Relaxed structures from a DFT study of these cases:
- an O vacancy with added 2 F near the interface of amorphous HfO2 on amorphous InGaZnO4
- an O vacancy near the interface of amorphous HfO2 on amorphous InGaZnO4

They can include metastable forms and reference structures, such as a clean host or a free molecule. Learned potentials proposed many of the starting structures, and made any amorphous part.

A periodic cell (F2Ga20Hf40In20O159Zn20, charge +2), relaxed in r2SCAN:
261
Lattice="11 0 0 0 11 0 0 0 26.3517" pbc="T T T"
O 7.818 1.049 0.086
O 6.02 8.419 0.136
In 1.69 9.334 0.223
O 5.156 0.106 0.46
O 4.34 5.747 0.453
Ga 0.85 4.362 0.72
O 3.401 8.287 0.685
In 9.489 2.211 0.883
O 10.366 5.633 0.93
Zn 5.197 2.057 0.981
O 0.185 7.995 1.12
Zn 6.966 7.541 1.622
O 7.59 9.806 1.573
O 7.162 5.454 1.709
In 4.807 9.582 1.817
In 1.861 1.067 1.903
In 9.688 9.592 1.869
O 0.733 10.319 1.86
Zn 7.229 0.629 2.04
O 0.731 2.865 1.987
O 1.833 5.381 1.995
O 3.643 2.172 2.192
O 6.626 2.445 2.311
Ga 8.974 5.543 2.28
In 3.62 6.621 2.259
O 8.769 7.496 2.306
Ga 0.631 6.787 2.462
O 9.213 0.888 2.655
O 9.211 3.69 2.658
O 5.343 7.778 2.807
O 3.199 10.47 2.845
Zn 2.931 3.793 2.894
Zn 6.196 4.216 2.917
O 1.961 7.842 3.14
O 5.86 10.914 3.38
O 4.506 4.87 3.465
Ga 1.616 9.633 3.586
Zn 4.217 0.967 3.712
O 10.445 5.965 3.659
In 0.097 3.871 3.8
Zn 8.178 2.445 3.854
O 10.317 9.316 3.936
O 1.228 0.627 4.11
O 7.672 6.003 4.497
In 10.206 0.388 4.62
O 1.989 4 4.594
In 9.131 7.625 4.552
In 5.783 7.195 4.771
Ga 6.846 10.389 4.822
O 3.661 6.791 4.943
O 6.781 3.267 4.997
O 7.292 8.662 4.986
O 8.189 0.664 5.248
O 10.207 2.644 5.207
O 3.751 1.755 5.4
O 2.085 9.439 5.446
In 3.663 4.771 5.562
Ga 7.291 4.814 5.85
In 2.042 0.624 6.099
Zn 5.463 2.137 6.053
Ga 2.994 7.989 6.12
O 5.984 0.07 6.317
O 5.661 5.587 6.303
O 9.92 7.534 6.514
O 10.98 10.739 6.528
O 4.769 8.428 6.702
Zn 0.403 8.806 6.789
Ga 10.655 3.071 6.952
Ga 7.781 0.939 7.099
O 8.395 4.86 7.323
O 0.107 4.777 7.448
O 1.832 7.444 7.423
Ga 4.899 10.102 7.451
O 1.021 1.92 7.629
O 3.315 4.463 7.598
Ga 9.78 6.099 7.617
O 6.495 2.204 7.693
Zn 5.591 6.93 7.73
O 3.18 10.738 7.719
O 9.231 2.146 7.774
Zn 1.783 5.605 8.1
O 8.505 10.609 8.157
In 10.447 0.424 8.479
O 7.277 7.184 8.649
In 7.808 3.471 8.866
O 0.627 9.573 8.908
O 5.801 10.335 9.013
Zn 2.1 2.275 9.151
In 7.626 9.1 9.229
Ga 2.426 9.99 9.249
Ga 4.276 4.479 9.261
O 4.574 6.405 9.27
Zn 5.594 1.342 9.402
O 10.292 6.669 9.371
O 3.993 2.594 9.538
O 6.157 4.433 9.933
O 3.671 8.853 9.944
O 2.454 5.385 10.097
Ga 10.95 8.309 10.102
O 7.254 1.926 10.264
O 2.245 0.434 10.364
O 9.1 3.961 10.445
O 10.165 0.946 10.515
In 6.404 6.513 10.538
Ga 3.222 7.103 10.537
O 9.315 9.043 10.625
O 1.272 2.808 10.845
Ga 9.704 5.647 10.828
O 6.528 8.678 11.044
Ga 4.987 9.751 11.009
O 1.448 7.842 11.106
In 8.279 0.492 11.315
O 5.218 0.56 11.253
Zn 0.753 0.295 11.572
In 3.566 1.731 11.582
Ga 1.838 4.384 11.602
O 8.249 6.393 11.652
In 10.274 2.831 11.849
Zn 7.024 3.264 11.75
O 0.06 5.054 11.918
O 4.604 6.669 11.896
O 3.638 3.827 11.983
In 8.76 8.441 12.63
O 0.222 9.752 12.598
O 4.26 9.329 12.689
O 8.325 2.104 12.758
Ga 4.547 5.106 12.872
O 6.287 4.47 13.05
Ga 1.103 8.169 13.003
O 8.131 10.46 13.06
O 0.202 1.459 13.153
O 3.022 0.924 13.415
O 10.459 7.287 13.365
Zn 5.552 8.155 13.363
O 1.476 3.875 13.519
O 2.052 6.569 13.505
Zn 7.673 5.83 13.591
F 9.443 4.465 13.81
O 7.28 7.685 13.824
Hf 0.301 5.506 14.103
Zn 10.641 10.748 14.088
Zn 3.328 10.122 14.161
Hf 1.757 2.118 14.427
Hf 7.81 0.95 14.582
O 5.891 2.168 14.732
O 4.28 5.338 14.686
O 1.897 8.761 14.751
O 4.757 8.005 15.203
Hf 3.013 6.968 15.314
O 7.351 5.227 15.449
O 9.318 10.896 15.44
O 9.023 2.347 15.492
Hf 5.733 4.094 15.457
O 0.993 0.232 15.585
O 10.156 5.808 15.793
O 6.492 10.839 15.762
O 3.263 2.548 15.906
O 0.565 2.782 15.867
O 1.653 5.473 15.87
O 3.928 10.427 16.006
Hf 4.857 1.133 16.205
Hf 8.927 4.236 16.275
Hf 10.392 1.276 16.674
F 7.08 3.04 16.716
Hf 5.677 9.09 16.662
Hf 1.145 9.551 16.773
O 7.361 8.066 16.984
O 2.261 7.756 17.123
O 10.627 8.136 17.117
Hf 1.855 3.411 17.415
O 5.251 4.575 17.352
Hf 0.445 6.279 17.396
O 10.787 4.222 17.622
O 4.9 7.487 17.851
O 10.459 10.537 17.858
O 5.509 1.459 18.034
O 8.237 4.853 18.026
Hf 8.92 8.79 18.148
Hf 6.617 6.248 18.189
O 2.282 10.236 18.225
O 1.005 1.777 18.257
O 9.322 2.027 18.265
O 1.982 5.228 18.542
O 3.267 2.626 18.634
O 5.118 9.872 18.574
O 7.9 10.475 18.605
Hf 3.433 8.527 19.011
Hf 5.127 3.356 19.088
Hf 9.739 3.861 19.338
O 10.484 6.09 19.311
O 7.999 7.283 19.265
Hf 9.527 0.474 19.612
Hf 2.448 0.879 19.599
O 1.569 7.825 19.712
Hf 6.196 0.238 19.789
O 5.737 5.43 19.757
O 9.895 8.902 19.998
O 6.742 2.523 20.066
O 4.46 1.207 20.408
Hf 1.295 5.81 20.365
O 0.414 0.234 20.547
O 8.554 4.83 20.618
O 2.874 9.973 20.59
O 0.391 4.003 20.653
O 4.175 7.654 20.68
O 9.58 2.254 20.757
O 4.236 3.839 20.846
Hf 9.179 6.769 20.927
O 8.011 0.223 20.965
Hf 0.702 9.172 21.046
O 2.183 2.015 21.33
O 5.903 9.943 21.465
Hf 4.617 5.761 21.628
Hf 7.404 3.521 21.692
Hf 0.296 2.235 21.85
O 0.095 7.04 21.754
O 7.805 7.868 21.887
O 2.48 5.939 21.976
Hf 4.083 9.229 22.241
Hf 4.031 2.335 22.3
O 6.46 5.209 22.333
Hf 7.827 9.819 22.419
O 2.004 8.707 22.602
O 9.997 9.589 22.573
O 3.955 0.229 22.828
O 6.07 2.396 22.858
O 8.929 5.757 22.918
O 5.021 7.404 23.11
O 8.585 2.964 23.246
O 4.068 4.304 23.226
O 0.547 0.825 23.442
Hf 1.464 6.973 23.449
O 0.313 3.405 23.496
Hf 7.204 6.748 23.575
O 8.457 0.144 24.043
O 7.203 8.78 24.146
O 3.181 2.113 24.274
Hf 9.634 4.433 24.333
Hf 10.344 10.437 24.385
O 3.883 9.286 24.522
O 6.064 0.307 24.556
Hf 7.215 2.025 24.574
O 0.04 6.035 24.622
O 2.897 6.367 24.714
Hf 4.063 0.258 24.864
O 5.819 5.845 24.904
O 0.545 8.647 24.887
Hf 1.141 2.088 24.989
Hf 3.967 4.367 25.179
O 8.408 6.346 25.331
Hf 4.514 7.446 25.331
O 8.204 3.59 25.644
O 5.52 3.049 25.689
Hf 7.218 10.041 25.79
O 10.734 0.843 25.92
O 10.708 3.39 25.92
Hf 10.101 7.283 25.892
O 9.247 9.273 25.939
O 2.228 3.697 26.006
O 2.331 0.405 26.116
Zn 6.893 4.918 26.235

A periodic cell (F2Ga20Hf40In20O159Zn20), relaxed in r2SCAN:
261
Lattice="11 0 0 0 11 0 0 0 26.3517" pbc="T T T"
O 7.861 1.036 0.057
O 6.044 8.391 0.109
In 1.719 9.315 0.233
O 4.361 5.702 0.44
O 5.178 0.081 0.466
Ga 0.867 4.343 0.729
O 3.43 8.263 0.674
In 9.51 2.169 0.889
O 10.379 5.606 0.897
Zn 5.239 2.019 0.996
O 0.207 7.971 1.125
O 7.623 9.774 1.54
Zn 6.987 7.503 1.591
O 7.181 5.429 1.69
In 4.846 9.563 1.82
In 1.887 1.046 1.915
In 9.698 9.571 1.867
O 0.752 10.297 1.858
O 0.777 2.855 2.002
O 1.841 5.373 1.999
Zn 7.268 0.595 2.069
O 3.671 2.154 2.204
Ga 8.992 5.522 2.249
In 3.636 6.603 2.21
O 6.642 2.429 2.334
O 8.791 7.466 2.312
Ga 0.652 6.781 2.477
O 9.264 0.862 2.644
O 9.236 3.672 2.642
O 5.364 7.747 2.779
O 3.215 10.446 2.831
Zn 2.956 3.775 2.9
Zn 6.188 4.204 2.895
O 1.988 7.83 3.146
O 5.856 10.863 3.404
O 4.512 4.894 3.469
Ga 1.635 9.621 3.585
Zn 4.237 0.936 3.719
O 10.466 5.943 3.654
Zn 8.168 2.445 3.836
In 0.117 3.863 3.796
O 10.344 9.305 3.936
O 1.252 0.625 4.097
O 7.681 5.993 4.499
In 9.143 7.614 4.531
In 10.221 0.393 4.599
O 2.01 3.998 4.594
In 5.806 7.182 4.737
Ga 6.858 10.383 4.841
O 6.78 3.263 5.004
O 3.694 6.842 4.97
O 7.304 8.652 4.995
O 8.196 0.679 5.218
O 10.2 2.646 5.184
O 3.763 1.729 5.406
O 2.113 9.454 5.448
In 3.653 4.825 5.558
Ga 7.286 4.805 5.848
In 2.055 0.62 6.101
Zn 5.468 2.148 6.055
Ga 3.039 8.033 6.159
O 6.013 0.099 6.331
O 5.667 5.596 6.307
O 9.941 7.54 6.488
O 0.01 10.771 6.5
O 4.796 8.491 6.735
Zn 0.417 8.829 6.767
Ga 10.634 3.084 6.928
Ga 7.803 0.975 7.083
O 8.381 4.865 7.321
O 0.114 4.798 7.364
O 1.849 7.475 7.428
Ga 4.939 10.157 7.5
O 1.017 1.957 7.593
O 3.28 4.543 7.584
Ga 9.769 6.096 7.578
O 6.508 2.24 7.697
Zn 5.675 6.987 7.686
O 9.232 2.158 7.76
O 3.212 10.767 7.757
O 8.562 10.599 8.042
Zn 1.741 5.656 8.11
In 10.474 0.433 8.473
O 7.326 7.227 8.635
O 0.676 9.585 8.826
In 7.793 3.5 8.901
Zn 2.133 2.427 9.027
O 5.873 10.41 9.035
Ga 4.24 4.596 9.245
O 4.599 6.541 9.222
In 7.665 9.171 9.194
O 10.347 6.627 9.309
Ga 2.451 10.071 9.315
Zn 5.563 1.439 9.387
O 3.976 2.727 9.495
O 6.099 4.483 9.97
Ga 10.97 8.291 9.956
O 2.54 5.471 10.102
O 9.299 3.956 10.235
O 3.711 9.039 10.181
O 2.015 0.532 10.294
O 7.267 1.99 10.304
O 10.159 0.976 10.49
In 6.384 6.59 10.518
Ga 3.284 7.214 10.513
O 9.366 8.989 10.501
O 1.49 2.998 10.816
Ga 9.706 5.66 10.786
O 1.47 7.877 10.955
O 6.622 8.738 11.022
O 4.978 0.76 11.134
Ga 5.134 9.917 11.149
In 8.328 0.702 11.515
In 3.309 1.862 11.532
In 10.547 2.884 11.583
O 8.184 6.275 11.583
Zn 0.71 0.185 11.704
Ga 1.913 4.647 11.734
Zn 6.555 3.162 11.762
O 0.028 4.987 11.857
O 4.62 6.797 11.895
O 3.599 3.881 12.163
In 8.671 8.336 12.428
O 0.121 9.675 12.667
Ga 1.081 8.086 12.806
Ga 4.48 5.269 12.9
O 7.363 1.869 13.002
O 10.421 7.148 12.992
O 4.946 9.873 12.991
O 8.205 10.34 13.008
O 10.601 1.407 13.079
O 6.163 4.48 13.127
O 2.436 0.861 13.167
O 2.057 6.131 13.164
O 1.105 3.653 13.588
Zn 7.685 5.707 13.622
Zn 5.673 8.298 13.647
F 9.382 4.365 13.839
O 7.359 7.56 13.819
O 2.558 8.533 13.839
Zn 3.377 10.288 14.022
Zn 10.033 10.564 13.97
Hf 0.244 5.5 14.052
Hf 1.238 1.893 14.456
Hf 7.171 0.837 14.702
O 4.271 5.429 14.744
F 0.784 7.476 15.094
O 5.424 2.138 15.189
Hf 2.946 7.025 15.16
Hf 5.656 4.117 15.401
O 4.734 8.01 15.376
O 0.434 0.077 15.461
O 7.396 5.001 15.499
O 8.715 10.727 15.474
O 8.212 2.235 15.758
O 10.119 5.778 15.772
O 5.84 10.701 15.812
O 2.677 2.356 15.851
O 10.883 2.614 15.902
O 1.698 5.346 15.851
O 3.085 10.574 15.963
Hf 9.102 4.086 16.232
Hf 9.795 1.008 16.569
Hf 4.33 1.075 16.587
Hf 5.766 8.906 16.837
Hf 1.208 9.696 16.831
O 2.34 7.864 17.021
O 7.443 7.91 16.997
O 10.686 8.181 17.241
O 5.444 4.327 17.348
Hf 0.518 6.316 17.264
Hf 1.712 3.342 17.42
O 10.832 4.273 17.608
O 10.446 10.57 17.874
O 5.758 1.438 18.039
O 8.267 4.59 17.954
O 5.017 7.369 18.027
Hf 6.696 6.065 18.216
Hf 8.966 8.689 18.213
O 9.276 1.951 18.3
O 3.41 2.287 18.252
O 2.173 10.32 18.376
O 2.055 5.135 18.514
O 4.982 9.932 18.499
O 7.889 10.373 18.562
O 0.976 2.066 18.749
Hf 5.165 3.187 19.137
Hf 3.493 8.489 19.063
Hf 9.843 3.75 19.314
O 10.555 6.086 19.277
O 8.068 7.143 19.276
Hf 6.257 0.249 19.742
Hf 9.626 0.406 19.673
Hf 2.485 0.881 19.728
O 1.626 7.803 19.696
O 5.795 5.267 19.759
O 9.921 8.951 20.018
O 6.782 2.467 20.157
Hf 1.346 5.777 20.307
O 4.493 1.264 20.376
O 8.609 4.736 20.53
O 0.47 0.174 20.637
O 2.947 9.931 20.635
O 4.221 7.595 20.692
O 9.648 2.196 20.774
O 4.127 3.801 20.792
O 0.383 4.052 20.761
O 8.059 0.168 20.933
Hf 9.244 6.639 20.936
Hf 0.751 9.123 21.075
O 2.225 2.001 21.438
O 5.95 9.899 21.436
Hf 4.642 5.691 21.608
Hf 7.505 3.508 21.727
O 0.135 7.025 21.741
Hf 0.332 2.254 21.9
O 7.901 7.804 21.877
O 2.51 5.904 21.952
Hf 4.099 2.322 22.329
O 6.498 5.176 22.298
Hf 4.152 9.213 22.268
Hf 7.875 9.756 22.394
O 2.056 8.663 22.619
O 10.055 9.549 22.585
O 4.003 0.215 22.847
O 6.136 2.398 22.877
O 8.946 5.624 22.863
O 5.073 7.369 23.102
O 4.131 4.279 23.215
O 8.689 2.891 23.26
Hf 1.516 6.919 23.429
O 0.578 0.818 23.468
O 0.384 3.403 23.545
Hf 7.231 6.705 23.566
O 8.491 0.106 24.013
O 7.234 8.751 24.118
O 3.246 2.115 24.309
Hf 9.67 4.415 24.36
Hf 10.376 10.412 24.388
O 3.943 9.256 24.518
O 6.101 0.292 24.563
Hf 7.292 1.977 24.578
O 0.078 6.015 24.604
O 2.941 6.321 24.692
Hf 4.106 0.233 24.873
O 5.878 5.821 24.895
O 0.588 8.63 24.895
Hf 1.184 2.056 25.019
Hf 3.989 4.336 25.185
O 8.478 6.331 25.265
Hf 4.563 7.404 25.32
O 8.229 3.582 25.629
O 5.56 3.053 25.725
Hf 7.251 10.013 25.791
O 10.773 0.803 25.936
O 10.733 3.343 25.943
Hf 10.145 7.271 25.874
O 9.278 9.243 25.912
O 2.248 3.685 26.019
O 2.366 0.385 26.119
Zn 6.848 4.818 26.248

A periodic cell (F2Ga20Hf40In20O159Zn20), relaxed in r2SCAN:
261
Lattice="11 0 0 0 11 0 0 0 26.3517" pbc="T T T"
O 7.823 1.078 0.059
O 6.004 8.43 0.132
In 1.685 9.346 0.217
O 5.156 0.102 0.469
O 4.323 5.741 0.458
Ga 0.838 4.363 0.718
O 3.387 8.293 0.694
In 9.49 2.197 0.873
O 10.367 5.644 0.938
Zn 5.205 2.041 0.978
O 0.181 8.002 1.119
Zn 6.963 7.553 1.613
O 7.611 9.8 1.552
O 7.164 5.474 1.69
In 4.806 9.583 1.822
In 1.86 1.066 1.901
In 9.677 9.584 1.873
O 0.717 10.325 1.859
O 0.721 2.859 1.983
O 1.816 5.373 2.007
Zn 7.234 0.622 2.06
O 3.638 2.173 2.196
In 3.601 6.627 2.232
O 6.59 2.451 2.336
Ga 8.964 5.553 2.285
O 8.771 7.496 2.336
Ga 0.614 6.784 2.459
O 9.217 0.92 2.672
O 9.207 3.703 2.653
Zn 6.15 4.237 2.824
O 5.331 7.771 2.805
O 3.182 10.467 2.842
Zn 2.928 3.798 2.888
O 1.946 7.836 3.15
O 5.836 10.882 3.404
O 4.498 4.886 3.468
Ga 1.599 9.631 3.585
Zn 4.216 0.963 3.71
O 10.449 5.96 3.675
Zn 8.128 2.46 3.802
In 0.092 3.869 3.794
O 10.324 9.325 3.946
O 1.228 0.627 4.115
O 7.676 5.99 4.498
In 9.129 7.626 4.549
In 10.201 0.409 4.615
O 1.988 3.989 4.595
In 5.779 7.169 4.754
Ga 6.839 10.373 4.829
O 6.807 3.232 5.042
O 3.655 6.785 4.965
O 7.282 8.643 5.005
O 10.231 2.644 5.218
O 8.192 0.634 5.26
O 3.752 1.752 5.407
O 2.079 9.434 5.451
In 3.662 4.761 5.559
Ga 7.297 4.798 5.846
In 2.041 0.625 6.1
Zn 5.469 2.127 6.055
Ga 2.995 7.99 6.132
O 5.981 0.069 6.322
O 5.666 5.575 6.302
O 9.925 7.539 6.512
O 10.983 10.748 6.533
O 4.766 8.43 6.71
Zn 0.404 8.815 6.78
Ga 10.67 3.072 6.958
Ga 7.785 0.939 7.097
O 8.402 4.866 7.323
O 1.829 7.448 7.436
O 0.116 4.782 7.45
Ga 4.901 10.103 7.456
O 1.033 1.922 7.642
O 3.314 4.456 7.595
Ga 9.786 6.103 7.613
O 6.504 2.2 7.7
Zn 5.604 6.93 7.718
O 3.18 10.739 7.724
O 9.241 2.148 7.775
Zn 1.79 5.607 8.106
O 8.512 10.614 8.164
In 10.452 0.429 8.485
O 7.284 7.188 8.646
In 7.814 3.472 8.864
O 0.639 9.584 8.919
O 5.811 10.338 9.006
Zn 2.111 2.271 9.167
O 4.572 6.411 9.249
In 7.621 9.106 9.23
Ga 4.283 4.482 9.251
Ga 2.439 9.993 9.261
Zn 5.602 1.331 9.405
O 10.306 6.674 9.364
O 4.002 2.598 9.55
O 6.16 4.443 9.911
O 3.684 8.857 9.953
O 2.471 5.372 10.097
Ga 10.96 8.313 10.104
O 7.265 1.938 10.264
O 2.265 0.44 10.376
O 9.124 3.962 10.432
O 10.165 0.941 10.521
In 6.404 6.516 10.537
Ga 3.234 7.1 10.536
O 9.322 9.037 10.621
O 1.251 2.81 10.84
Ga 9.72 5.648 10.818
O 6.537 8.679 11.037
O 1.459 7.835 11.1
Ga 4.987 9.741 11.062
O 5.25 0.55 11.272
In 8.274 0.493 11.314
Zn 0.763 0.309 11.575
In 3.605 1.717 11.598
Ga 1.843 4.371 11.602
O 8.259 6.388 11.635
Zn 7.018 3.247 11.753
In 10.268 2.837 11.867
O 0.08 5.072 11.908
O 4.605 6.64 11.873
O 3.634 3.806 12.005
In 8.761 8.435 12.623
O 0.244 9.752 12.589
O 4.233 9.278 12.698
O 8.325 2.097 12.76
Ga 4.549 5.099 12.874
O 6.292 4.469 13.023
Ga 1.122 8.169 13.003
O 8.137 10.454 13.056
O 0.202 1.454 13.155
O 3.026 0.913 13.419
O 10.471 7.293 13.358
Zn 5.554 8.151 13.416
O 1.466 3.865 13.516
O 2.065 6.564 13.504
Zn 7.683 5.819 13.575
F 9.466 4.449 13.774
O 7.294 7.672 13.812
Hf 0.311 5.507 14.099
Zn 10.651 10.736 14.086
Zn 3.355 10.109 14.177
Hf 1.762 2.11 14.433
Hf 7.813 0.935 14.589
O 5.896 2.173 14.731
O 4.297 5.342 14.687
O 1.895 8.754 14.754
O 4.742 8.017 15.236
Hf 3.018 6.974 15.325
O 7.368 5.212 15.423
O 9.324 10.879 15.435
O 9.04 2.333 15.478
Hf 5.745 4.091 15.469
O 0.998 0.229 15.583
O 10.157 5.8 15.779
O 6.487 10.83 15.753
O 3.258 2.548 15.901
O 0.564 2.78 15.862
O 1.654 5.469 15.866
O 3.918 10.427 16.026
Hf 4.86 1.133 16.208
Hf 8.93 4.223 16.28
Hf 10.398 1.27 16.673
F 7.12 3.044 16.693
Hf 5.665 9.088 16.707
Hf 1.146 9.548 16.783
O 7.354 8.067 16.983
O 2.249 7.75 17.123
O 10.62 8.132 17.113
Hf 1.85 3.41 17.415
O 5.265 4.551 17.358
Hf 0.441 6.279 17.392
O 10.784 4.222 17.619
O 4.893 7.456 17.867
O 10.458 10.533 17.855
O 5.505 1.476 18.009
O 8.241 4.855 18.021
Hf 8.909 8.785 18.147
O 0.999 1.77 18.247
Hf 6.583 6.242 18.208
O 2.273 10.229 18.236
O 9.318 2.029 18.251
O 1.975 5.233 18.536
O 3.242 2.639 18.639
O 5.107 9.871 18.594
O 7.898 10.472 18.591
Hf 3.455 8.519 19.023
Hf 5.111 3.327 19.104
Hf 9.731 3.865 19.335
O 10.482 6.094 19.305
O 7.987 7.283 19.266
Hf 9.517 0.473 19.604
Hf 2.464 0.881 19.602
O 1.573 7.824 19.714
Hf 6.164 0.248 19.776
O 5.73 5.416 19.771
O 9.895 8.893 19.992
O 6.755 2.537 20.061
O 4.467 1.246 20.4
Hf 1.291 5.815 20.362
O 0.405 0.234 20.543
O 0.389 4.005 20.647
O 8.559 4.838 20.621
O 2.872 9.978 20.599
O 9.585 2.252 20.741
O 4.172 7.651 20.692
O 4.22 3.846 20.86
Hf 9.172 6.781 20.926
O 8.004 0.222 20.951
Hf 0.705 9.176 21.041
O 2.177 2.01 21.33
O 5.894 9.953 21.469
Hf 4.611 5.759 21.641
Hf 7.389 3.538 21.688
O 0.091 7.039 21.749
Hf 0.291 2.233 21.841
O 7.799 7.88 21.883
O 2.47 5.937 21.978
Hf 4.032 2.331 22.302
O 6.459 5.224 22.331
Hf 4.078 9.243 22.254
Hf 7.805 9.83 22.411
O 1.997 8.709 22.602
O 9.999 9.587 22.564
O 3.937 0.229 22.847
O 6.066 2.401 22.852
O 8.924 5.772 22.922
O 5.02 7.422 23.116
O 8.591 2.968 23.224
O 4.07 4.31 23.24
O 0.544 0.831 23.435
Hf 1.464 6.976 23.449
O 0.314 3.409 23.488
Hf 7.194 6.763 23.581
O 8.459 0.159 24.019
O 7.203 8.794 24.147
O 3.172 2.12 24.28
Hf 9.631 4.439 24.313
Hf 10.335 10.439 24.37
O 3.872 9.288 24.536
O 6.063 0.313 24.555
Hf 7.225 2.025 24.569
O 0.04 6.036 24.621
O 2.889 6.375 24.711
Hf 4.064 0.264 24.865
O 5.825 5.86 24.902
O 0.549 8.649 24.882
Hf 1.141 2.095 24.982
Hf 3.972 4.37 25.195
O 8.409 6.374 25.337
Hf 4.513 7.444 25.337
O 8.199 3.613 25.612
O 5.514 3.044 25.69
Hf 7.217 10.053 25.802
O 10.739 0.843 25.911
O 10.698 3.394 25.916
Hf 10.104 7.294 25.883
O 9.253 9.279 25.914
O 2.219 3.704 26.008
O 2.329 0.412 26.123
Zn 6.91 4.942 26.215
